Relaxed structures from a DFT study of interstitial H in a stack of orthorhombic Hf0.5Zr0.5O2 between TiN(111) electrodes with 5.6 more O per nm²

They can include metastable forms and reference structures, such as a clean host or a free molecule. Learned potentials proposed many of the starting structures, and made any amorphous part.

A periodic cell (HHf36N60O162Ti80Zr36), relaxed in r2SCAN:
375
Lattice="15.1531 0 0 0 10.5307 0 -0.4786 1.3889 25.1728" pbc="T T T"
Ti 1.726 2.5 0.035
Ti 7.697 2.516 0.023
Ti 4.671 2.568 0.026
Ti 9.203 5.104 0.046
Ti 6.151 5.196 0.008
Ti 12.3 5.242 0.028
Ti 1.703 7.781 0.048
Ti 4.651 7.842 0.02
Ti 7.736 7.799 0.014
Ti 10.725 7.818 0.028
Ti 9.196 10.348 0.046
Ti 3.206 5.128 0.077
Ti 3.172 10.37 0.055
N 12.254 3.455 1.006
N 1.667 0.772 1.136
N 4.687 0.789 1.125
N 7.701 0.778 1.132
N 10.721 0.778 1.099
N 13.778 0.839 1.057
N 0.187 3.439 1.081
N 6.194 3.434 1.12
N 1.649 6.033 1.122
N 7.704 6.041 1.125
N 10.755 6.025 1.082
N 4.691 6.074 1.149
N 13.784 6.088 1.131
N 0.138 8.703 1.078
N 6.201 8.695 1.113
N 12.274 8.722 1.082
N 3.191 3.403 1.176
N 9.188 3.381 1.164
N 9.22 8.643 1.164
N 3.178 8.665 1.179
Ti 0.121 1.666 2.283
Ti 3.164 1.663 2.311
Ti 6.199 1.677 2.311
Ti 9.23 1.656 2.303
Ti 12.279 1.694 2.253
Ti 1.664 4.296 2.301
Ti 4.703 4.29 2.338
Ti 7.692 4.282 2.325
Ti 10.728 4.28 2.277
Ti 13.795 4.317 2.253
Ti 0.121 6.944 2.303
Ti 3.193 6.941 2.328
Ti 6.198 6.941 2.311
Ti 9.234 6.929 2.31
Ti 12.275 6.951 2.301
Ti 1.668 9.566 2.302
Ti 4.689 9.552 2.327
Ti 7.709 9.553 2.325
Ti 10.735 9.559 2.288
Ti 13.78 9.605 2.266
N 10.75 2.546 3.531
N 1.649 2.55 3.542
N 13.779 2.562 3.512
N 0.137 5.189 3.533
N 12.266 5.189 3.519
N 1.645 7.815 3.543
N 10.754 7.811 3.544
N 13.78 7.829 3.527
N 0.136 10.457 3.532
N 12.267 10.465 3.512
N 4.691 2.533 3.572
N 7.714 2.526 3.575
N 3.173 5.18 3.563
N 6.198 5.162 3.574
N 9.225 5.161 3.554
N 4.695 7.806 3.579
N 7.716 7.792 3.574
N 3.176 10.445 3.562
N 6.199 10.425 3.569
N 9.222 10.428 3.558
Ti 1.645 0.81 4.787
Ti 4.698 0.784 4.811
Ti 7.697 0.759 4.822
Ti 10.742 0.795 4.781
Ti 13.781 0.798 4.775
Ti 0.128 3.436 4.774
Ti 3.169 3.424 4.807
Ti 6.214 3.381 4.845
Ti 9.237 3.425 4.798
Ti 12.276 3.443 4.753
Ti 4.695 6.049 4.81
Ti 7.699 6.026 4.821
Ti 1.646 6.073 4.79
Ti 10.739 6.054 4.788
Ti 13.786 6.057 4.793
Ti 6.215 8.649 4.842
Ti 0.127 8.702 4.78
Ti 3.165 8.69 4.808
Ti 9.235 8.684 4.8
Ti 12.282 8.709 4.761
N 12.27 1.699 5.947
N 10.747 4.328 5.936
N 10.752 9.597 5.929
N 6.194 1.621 6.034
N 9.244 1.649 5.979
N 0.142 1.679 5.979
N 3.169 1.694 5.953
N 7.722 4.247 6.043
N 1.646 4.322 5.955
N 4.675 4.277 6
N 13.768 4.319 5.972
N 0.146 6.945 5.983
N 6.195 6.886 6.03
N 9.247 6.915 5.981
N 3.169 6.961 5.96
N 12.272 6.962 5.957
N 4.674 9.545 5.997
N 7.723 9.514 6.044
N 1.649 9.59 5.96
N 13.771 9.59 5.968
Ti 1.69 2.577 7.05
Ti 10.775 2.603 7.033
Ti 12.208 5.198 7.03
Ti 10.777 7.878 7.037
Ti 12.214 10.471 7.026
Ti 7.731 2.449 7.107
Ti 4.654 2.534 7.1
Ti 13.778 2.581 7.054
Ti 6.188 5.12 7.102
Ti 0.15 5.186 7.069
Ti 3.145 5.228 7.05
Ti 9.253 5.18 7.089
Ti 7.735 7.713 7.111
Ti 1.687 7.842 7.057
Ti 4.662 7.805 7.098
Ti 13.784 7.849 7.058
Ti 6.185 10.38 7.107
Ti 9.264 10.437 7.087
Ti 0.148 10.452 7.063
Ti 3.148 10.499 7.054
O 1.634 0.85 8.344
O 10.752 0.861 8.269
O 3.163 3.494 8.291
O 12.293 3.49 8.336
O 10.748 6.146 8.279
O 3.171 8.759 8.296
O 12.299 8.766 8.314
O 1.643 6.106 8.359
O 4.553 0.632 8.55
O 7.543 0.637 8.544
O 13.973 0.819 8.534
O 6.365 3.24 8.537
O 9.365 3.263 8.529
O -0.032 3.444 8.534
O 4.55 5.903 8.533
O 7.55 5.889 8.514
O 6.361 8.528 8.54
O 9.366 8.53 8.517
O 13.989 6.084 8.551
O -0.033 8.713 8.552
Hf 0.468 1.783 9.776
Hf 13.463 4.42 9.775
Hf 0.467 7.039 9.792
Hf 8.017 9.463 9.847
Hf 13.464 9.677 9.763
Hf 5.883 1.556 9.884
Hf 8.032 4.19 9.863
Hf 5.852 6.828 9.88
Hf 10.613 1.957 9.987
Hf 3.288 4.597 10.011
Hf 10.592 7.202 10.01
Hf 3.313 9.855 10.013
O 12.082 5.795 10.61
O 12.088 11.086 10.623
O 1.836 3.19 10.656
O 9.254 5.742 10.709
O 1.854 8.452 10.665
O 9.311 11.071 10.749
O 4.586 3.133 10.764
O 4.612 8.418 10.804
O 12.023 8.526 10.825
O 1.914 0.635 10.874
O 12.017 3.258 10.856
O 6.641 5.199 10.878
O 1.9 5.906 10.899
O 7.229 7.83 10.924
O 7.191 2.614 10.97
O 6.719 10.496 10.967
O 14.511 3.193 11.145
O 14.573 11.08 11.138
O 14.565 5.826 11.171
O 14.511 8.452 11.158
O 9.442 8.64 11.188
O 4.45 0.67 11.267
O 9.474 3.294 11.257
O 4.428 5.944 11.262
Zr 13.048 1.91 12.134
Zr 3.072 2.12 12.084
Zr 10.858 4.691 12.081
Zr 3.082 7.379 12.109
Zr 10.86 10.013 12.053
Zr 0.893 4.555 12.186
Zr 13.047 7.198 12.153
Zr 0.883 9.821 12.152
O 10.658 6.809 12.268
Zr 8.439 1.676 12.406
Zr 5.484 4.303 12.386
Zr 8.478 7.023 12.385
Zr 5.453 9.628 12.452
O 1.659 3.065 13.45
O 11.827 3.189 13.398
O 12.407 5.631 13.364
O 7.125 5.731 13.378
O 1.624 8.327 13.438
O 6.898 8.372 13.419
O 11.905 8.532 13.416
O 12.302 10.977 13.413
O 2.1 11.106 13.444
O 6.869 3.108 13.473
O 2.139 5.846 13.469
O 7.019 11.01 13.474
O 4.313 2.651 13.701
O 4.327 7.934 13.741
O 9.609 10.526 13.67
O 9.695 5.185 13.79
O 14.204 2.435 13.879
O -0.186 5.058 13.946
O 14.199 7.684 13.895
O -0.235 10.348 13.886
O 9.21 2.557 14.081
O 4.742 5.225 14.07
O 9.198 7.857 14.126
O 4.682 10.514 14.13
Hf 10.914 1.595 14.604
Hf 5.904 6.85 14.65
Hf 10.936 6.867 14.557
Hf 2.985 9.51 14.599
Hf 0.717 1.563 14.711
Hf 5.825 1.646 14.748
Hf 3.044 4.236 14.658
Hf 8.112 4.239 14.711
Hf 13.25 4.176 14.653
Hf 0.722 6.819 14.723
Hf 8.094 9.527 14.718
Hf 13.254 9.481 14.683
O 12.207 5.61 15.843
O 11.86 2.961 15.893
O 11.847 8.234 15.9
O 12.206 10.856 15.922
O 1.768 2.925 15.967
O 6.79 3.021 16.017
O 2.086 5.545 16.012
O 7.132 5.649 15.953
O 1.816 8.181 15.97
O 6.754 8.304 15.99
O 2.112 10.82 15.987
O 7.189 10.953 15.993
O 9.838 6.364 16.337
H 4.72 8.2 16.262
O 9.847 1.085 16.383
O 4.14 3.721 16.402
O 14.227 3.667 16.437
O 4.753 6.496 16.428
O 14.274 8.937 16.424
O 4.176 9.001 16.439
O -0.287 1.026 16.454
O 4.805 1.127 16.532
O 9.157 3.749 16.457
O -0.275 6.301 16.475
O 9.127 9.039 16.482
Zr 10.849 4.604 17.147
Zr 13.193 1.919 17.211
Zr 8.231 1.997 17.243
Zr 8.234 7.224 17.247
Zr 13.206 7.213 17.179
Zr 10.821 9.849 17.214
Zr 3.124 1.958 17.297
Zr 0.696 4.53 17.282
Zr 5.76 4.615 17.279
Zr 0.734 9.832 17.295
Zr 5.896 9.973 17.345
Zr 3.036 7.113 17.357
O 12.19 5.856 18.409
O 11.83 3.217 18.451
O 7.105 5.956 18.52
O 11.856 8.489 18.462
O 12.185 11.126 18.526
O 7.147 11.221 18.549
O 1.771 3.258 18.584
O 6.818 3.333 18.599
O 2.032 5.866 18.613
O 1.778 8.51 18.58
O 6.824 8.583 18.621
O 2.079 11.161 18.583
O 9.769 5.209 18.829
O 14.27 2.53 18.911
O 4.656 5.241 18.93
O 14.244 7.836 18.925
O 9.788 10.45 18.945
O 4.164 2.603 19.022
O 9.209 2.564 18.98
O -0.34 5.184 18.981
O 9.227 7.833 18.953
O 4.161 7.85 19.002
O -0.305 10.437 19.017
O 4.73 10.49 18.999
Hf 13.149 4.253 19.706
Hf 10.899 6.894 19.721
Hf 0.699 1.657 19.827
Hf 5.811 1.703 19.816
Hf 10.841 1.651 19.772
Hf 8.241 4.328 19.82
Hf 0.648 6.921 19.815
Hf 5.812 6.954 19.807
Hf 3.143 9.537 19.847
Hf 13.165 9.518 19.766
Hf 3.089 4.285 19.873
Hf 8.221 9.538 19.865
O 12.147 5.574 20.922
O 11.845 2.95 21.034
O 11.824 8.234 21.024
O 7.075 5.556 21.077
O 7.095 10.833 21.086
O 12.191 10.909 21.134
O 1.704 2.952 21.173
O 6.769 2.964 21.215
O 2.046 5.597 21.187
O 9.666 6.18 21.225
O 1.682 8.232 21.185
O 6.812 8.185 21.237
O 2.117 10.848 21.172
O 14.216 3.611 21.33
O 9.241 3.575 21.436
O 4.686 6.244 21.383
O -0.377 6.319 21.427
O 14.175 8.938 21.41
O 4.737 11.54 21.428
O 9.699 11.463 21.362
O 4.126 3.61 21.542
O 4.142 8.849 21.538
O 9.244 8.822 21.482
O -0.318 11.524 21.514
Zr 10.827 9.796 22.239
Zr 3.137 1.893 22.288
Zr 8.197 1.897 22.257
Zr 10.838 4.659 22.303
Zr 8.235 7.027 22.321
Zr 3.113 7.08 22.33
Zr 0.602 9.781 22.275
Zr 13.274 2.047 22.35
Zr 0.445 4.669 22.39
Zr 5.675 4.67 22.41
Zr 5.684 9.903 22.41
Zr 13.256 7.248 22.548
O 11.675 6.255 23.31
O 14.041 5.455 23.62
O 11.826 3.183 23.725
O 9.495 5.329 23.741
O 11.848 8.769 23.721
O -0.302 2.998 23.814
O 4.203 5.698 23.848
O 6.983 5.818 23.75
O -0.265 8.385 23.812
O 7.17 11.001 23.776
O 5.708 3.179 23.911
O 1.441 5.704 23.91
O 5.703 8.464 23.936
O 1.221 10.906 23.923
O 4.209 10.945 23.858
O 10.211 10.894 23.946
O 13.313 11.143 23.881
O 8.651 2.848 23.994
O 2.72 2.969 23.98
O 8.708 8.187 23.979
O 2.705 8.273 23.966
Ti 13.378 3.988 25.092
Ti -0.367 6.612 25.113
Ti 13.302 9.203 25.116
Ti 10.164 3.914 25.161
Ti 5.71 11.843 25.167
Ti -0.304 11.875 25.151
Ti 11.767 11.874 25.152

A periodic cell (HHf36N60O162Ti80Zr36), relaxed in r2SCAN:
375
Lattice="15.1531 0 0 0 10.5307 0 -0.4786 1.3889 25.1728" pbc="T T T"
Ti 1.725 2.487 0.03
Ti 7.704 2.512 0.02
Ti 10.659 2.503 -0.001
Ti 4.679 2.557 0.02
Ti 9.181 5.075 0.034
Ti 6.169 5.186 0.001
Ti 12.29 5.232 0.019
Ti 1.699 7.765 0.043
Ti 4.663 7.831 0.016
Ti 7.738 7.788 0.01
Ti 10.74 7.806 0.026
Ti 9.196 10.336 0.043
Ti 3.219 5.11 0.072
Ti 3.182 10.357 0.051
N 12.257 3.446 1.007
N 1.674 0.762 1.132
N 4.693 0.778 1.125
N 7.705 0.767 1.134
N 10.725 0.761 1.105
N 13.782 0.831 1.057
N 0.189 3.428 1.08
N 6.2 3.423 1.121
N 1.662 6.021 1.121
N 7.707 6.035 1.129
N 10.75 6.006 1.076
N 4.698 6.061 1.145
N 13.786 6.077 1.106
N 0.141 8.695 1.077
N 6.208 8.685 1.113
N 12.277 8.71 1.087
N 3.196 3.389 1.171
N 9.198 3.364 1.169
N 9.228 8.63 1.161
N 3.181 8.651 1.171
Ti 13.796 4.308 2.248
Ti 9.231 1.642 2.308
Ti 0.129 1.658 2.281
Ti 3.171 1.653 2.309
Ti 6.203 1.661 2.313
Ti 12.285 1.684 2.258
Ti 1.669 4.286 2.297
Ti 4.706 4.28 2.335
Ti 7.701 4.272 2.33
Ti 10.734 4.268 2.278
Ti 0.121 6.927 2.289
Ti 3.197 6.931 2.327
Ti 6.204 6.925 2.31
Ti 9.234 6.915 2.306
Ti 12.283 6.943 2.296
Ti 4.694 9.542 2.322
Ti 7.715 9.539 2.328
Ti 10.741 9.55 2.289
Ti 1.671 9.557 2.297
Ti 13.782 9.59 2.267
N 1.654 2.541 3.539
N 10.753 2.535 3.534
N 13.782 2.554 3.51
N 0.139 5.178 3.527
N 12.269 5.178 3.515
N 1.649 7.804 3.537
N 10.758 7.798 3.542
N 13.783 7.818 3.522
N 0.139 10.447 3.528
N 12.271 10.454 3.513
N 4.695 2.522 3.57
N 7.718 2.515 3.576
N 9.229 5.149 3.557
N 3.178 5.17 3.56
N 6.204 5.151 3.575
N 4.699 7.794 3.576
N 7.722 7.781 3.574
N 3.18 10.434 3.558
N 6.204 10.414 3.568
N 9.227 10.415 3.56
Ti 7.704 0.75 4.822
Ti 1.647 0.798 4.785
Ti 4.701 0.772 4.812
Ti 10.748 0.784 4.783
Ti 13.782 0.79 4.772
Ti 0.133 3.427 4.769
Ti 3.173 3.414 4.804
Ti 6.216 3.374 4.84
Ti 9.238 3.412 4.804
Ti 12.278 3.432 4.758
Ti 4.7 6.037 4.811
Ti 7.705 6.018 4.822
Ti 10.743 6.042 4.787
Ti 13.784 6.048 4.785
Ti 1.647 6.061 4.786
Ti 6.217 8.64 4.836
Ti 0.134 8.692 4.772
Ti 3.169 8.681 4.801
Ti 9.24 8.67 4.802
Ti 12.282 8.697 4.764
N 12.272 1.691 5.946
N 10.752 4.319 5.944
N 10.756 9.588 5.94
N 6.197 1.609 6.032
N 9.249 1.642 5.979
N 0.145 1.67 5.976
N 3.172 1.685 5.955
N 7.727 4.235 6.046
N 1.648 4.312 5.951
N 4.677 4.271 5.995
N 13.77 4.308 5.971
N 0.145 6.935 5.973
N 6.197 6.874 6.033
N 9.253 6.905 5.981
N 3.171 6.952 5.96
N 12.271 6.952 5.952
N 4.679 9.537 5.993
N 7.731 9.501 6.04
N 1.651 9.582 5.952
N 13.774 9.579 5.964
Ti 1.692 2.57 7.05
Ti 10.775 2.59 7.037
Ti 3.144 5.217 7.049
Ti 12.216 5.198 7.039
Ti 1.685 7.837 7.049
Ti 10.782 7.862 7.042
Ti 3.15 10.484 7.047
Ti 12.224 10.468 7.032
Ti 7.73 2.428 7.116
Ti 4.664 2.533 7.098
Ti 13.78 2.566 7.057
Ti 6.19 5.098 7.108
Ti 0.151 5.178 7.063
Ti 9.258 5.176 7.095
Ti 7.736 7.7 7.111
Ti 4.665 7.803 7.096
Ti 13.783 7.835 7.056
Ti 0.15 10.441 7.062
Ti 6.198 10.362 7.11
Ti 9.262 10.442 7.09
O 1.628 0.842 8.333
O 10.758 0.86 8.272
O 3.168 3.485 8.287
O 12.299 3.482 8.334
O 1.622 6.114 8.326
O 10.748 6.144 8.289
O 3.159 8.755 8.269
O 12.315 8.767 8.306
O 4.571 0.635 8.528
O 7.578 0.62 8.508
O 13.971 0.797 8.523
O 6.34 3.233 8.515
O 9.357 3.266 8.521
O -0.027 3.424 8.521
O 4.564 5.9 8.512
O 7.552 5.88 8.515
O 13.969 6.059 8.527
O 6.379 8.517 8.521
O 9.365 8.521 8.515
O -0.04 8.693 8.527
Hf 0.469 1.767 9.795
Hf 13.456 4.411 9.791
Hf 0.455 7.027 9.792
Hf 13.463 9.669 9.788
Hf 5.861 1.565 9.902
Hf 8.044 4.196 9.885
Hf 5.859 6.817 9.888
Hf 8.024 9.456 9.858
Hf 10.621 1.949 10.007
Hf 3.3 4.566 10.025
Hf 10.573 7.192 10.043
Hf 3.298 9.845 10.011
O 12.077 5.789 10.62
O 1.817 8.438 10.617
O 12.094 11.081 10.628
O 1.843 3.17 10.654
O 9.24 5.748 10.733
O 4.612 8.418 10.704
O 4.609 3.131 10.799
O 12.01 8.529 10.827
O 9.315 11.065 10.754
O 1.913 0.64 10.869
O 7.241 2.578 10.915
O 12.022 3.258 10.867
O 6.647 5.182 10.905
O 1.896 5.88 10.852
O 7.207 7.837 10.945
O 6.712 10.497 10.925
O 14.512 3.17 11.128
O 14.496 8.422 11.143
O 14.58 11.057 11.139
O 14.56 5.803 11.159
O 4.425 5.93 11.234
O 9.43 8.634 11.201
O 4.447 0.664 11.271
O 9.491 3.301 11.256
Zr 3.078 7.393 12.043
Zr 3.07 2.1 12.103
Zr 10.854 4.701 12.1
Zr 10.854 10.016 12.063
Zr 13.049 1.91 12.158
Zr 0.898 4.552 12.181
Zr 13.036 7.206 12.175
Zr 0.938 9.81 12.187
O 10.666 6.817 12.274
Zr 8.44 1.695 12.414
Zr 5.447 4.363 12.445
Zr 5.473 9.615 12.431
Zr 8.437 7.035 12.459
O 1.641 3.048 13.438
O 6.861 3.138 13.44
O 11.824 3.202 13.41
O 12.398 5.638 13.386
O 2.12 5.833 13.422
O 7.021 5.801 13.431
O 4.511 7.949 13.41
O 6.962 8.432 13.431
O 11.912 8.539 13.425
O 7.01 11.044 13.448
O 12.291 10.982 13.423
O 2.126 11.085 13.438
O 1.71 8.315 13.458
O 4.302 2.66 13.716
O 9.599 10.551 13.662
O 9.623 5.225 13.754
O 14.196 2.436 13.892
O -0.193 5.063 13.937
O 14.216 7.705 13.894
O -0.231 10.341 13.898
O 9.207 2.586 14.079
O 4.681 5.243 14.147
O 9.223 7.881 14.154
O 4.693 10.453 14.164
Hf 10.902 1.608 14.619
Hf 10.932 6.87 14.583
Hf 0.737 1.538 14.7
Hf 5.806 1.631 14.743
Hf 2.996 4.231 14.672
Hf 13.26 4.184 14.678
Hf 8.074 4.263 14.719
Hf 0.745 6.83 14.71
Hf 13.252 9.495 14.705
Hf 8.096 9.553 14.736
Hf 5.75 6.908 14.771
Hf 3.043 9.4 14.781
H 3.421 7.43 15.21
O 11.846 2.962 15.908
O 12.182 5.601 15.857
O 11.819 8.232 15.902
O 12.175 10.871 15.92
O 1.735 2.951 15.96
O 6.769 3.021 15.995
O 2.062 5.585 15.974
O 7.141 5.657 15.963
O 1.536 8.316 16.046
O 6.742 8.315 15.986
O 2.097 10.863 15.974
O 7.14 10.938 15.986
O 9.812 1.071 16.375
O 4.09 3.729 16.434
O 9.828 6.354 16.362
O -0.3 1.039 16.451
O 4.801 1.159 16.541
O 9.132 3.745 16.468
O 14.211 3.686 16.472
O -0.307 6.306 16.451
O 9.112 9.035 16.513
O 14.152 9.001 16.509
O 4.045 9.095 16.598
O 4.889 6.4 16.651
Zr 13.191 1.927 17.217
Zr 8.189 1.967 17.241
Zr 10.825 4.595 17.166
Zr 8.193 7.216 17.233
Zr 13.201 7.218 17.188
Zr 3.105 7.252 17.179
Zr 10.813 9.847 17.223
Zr 3.103 1.957 17.284
Zr 0.718 4.566 17.273
Zr 5.752 4.589 17.288
Zr 0.707 9.848 17.299
Zr 5.78 9.889 17.297
O 12.197 5.848 18.421
O 11.826 3.214 18.463
O 2.102 5.873 18.539
O 7.16 5.889 18.538
O 11.834 8.477 18.475
O 12.185 11.119 18.523
O 7.15 11.154 18.539
O 1.748 3.247 18.574
O 6.815 3.259 18.585
O 1.761 8.514 18.594
O 6.794 8.525 18.582
O 2.073 11.152 18.579
O 14.249 2.529 18.945
O 9.802 5.182 18.9
O 14.245 7.829 18.949
O 9.198 2.543 18.983
O 4.135 2.573 19.042
O -0.305 5.19 18.99
O 4.142 7.828 19.044
O 9.198 7.815 18.972
O 9.801 10.443 18.978
O 4.757 5.163 19.066
O -0.309 10.45 19.069
O 4.75 10.475 19.05
Hf 13.159 4.267 19.696
Hf 10.887 6.899 19.717
Hf 0.705 1.665 19.822
Hf 5.814 1.673 19.787
Hf 10.846 1.657 19.768
Hf 3.086 4.296 19.831
Hf 8.206 4.304 19.796
Hf 0.724 6.924 19.752
Hf 5.802 6.922 19.768
Hf 3.132 9.528 19.822
Hf 8.173 9.533 19.804
Hf 13.166 9.512 19.759
O 12.183 5.605 20.937
O 11.841 2.979 21.038
O 11.817 8.245 21.034
O 7.115 5.579 21.091
O 7.121 10.858 21.086
O 12.204 10.926 21.134
O 1.696 2.992 21.172
O 6.768 2.991 21.192
O 2.083 5.637 21.158
O 6.8 8.223 21.198
O 1.685 8.257 21.184
O 2.129 10.88 21.168
O 9.715 6.252 21.303
O 9.228 3.62 21.45
O 14.203 3.641 21.354
O -0.333 6.353 21.41
O 14.151 8.974 21.443
O 9.745 11.524 21.41
O 4.758 6.311 21.453
O 9.215 8.886 21.48
O -0.298 11.557 21.54
O 4.776 11.586 21.467
O 4.114 3.658 21.556
O 4.126 8.895 21.563
Zr 8.202 1.926 22.24
Zr 10.826 9.81 22.227
Zr 3.149 1.933 22.261
Zr 13.271 2.055 22.338
Zr 10.85 4.673 22.287
Zr 3.143 7.129 22.303
Zr 8.214 7.099 22.275
Zr 0.606 9.802 22.258
Zr 0.467 4.701 22.35
Zr 5.696 4.674 22.389
Zr 5.695 9.922 22.394
Zr 13.266 7.237 22.49
O 11.716 6.25 23.315
O 14.059 5.468 23.611
O 11.836 3.177 23.735
O 11.846 8.759 23.727
O -0.297 3.003 23.831
O 9.578 5.291 23.808
O 7.029 5.808 23.767
O -0.267 8.376 23.821
O 7.174 10.995 23.787
O 5.719 3.18 23.912
O 1.443 5.673 23.922
O 4.22 5.693 23.875
O 5.717 8.461 23.928
O 1.219 10.885 23.936
O 4.22 10.939 23.878
O 13.312 11.143 23.885
O 8.653 2.838 24.004
O 2.727 2.951 23.986
O 8.713 8.17 23.985
O 2.714 8.252 23.978
O 10.22 10.878 23.965
Ti 13.386 3.981 25.082
Ti -0.342 6.599 25.107
Ti 13.305 9.212 25.107
Ti -0.301 11.87 25.146
Ti 5.716 11.836 25.163
Ti 11.772 11.856 25.153
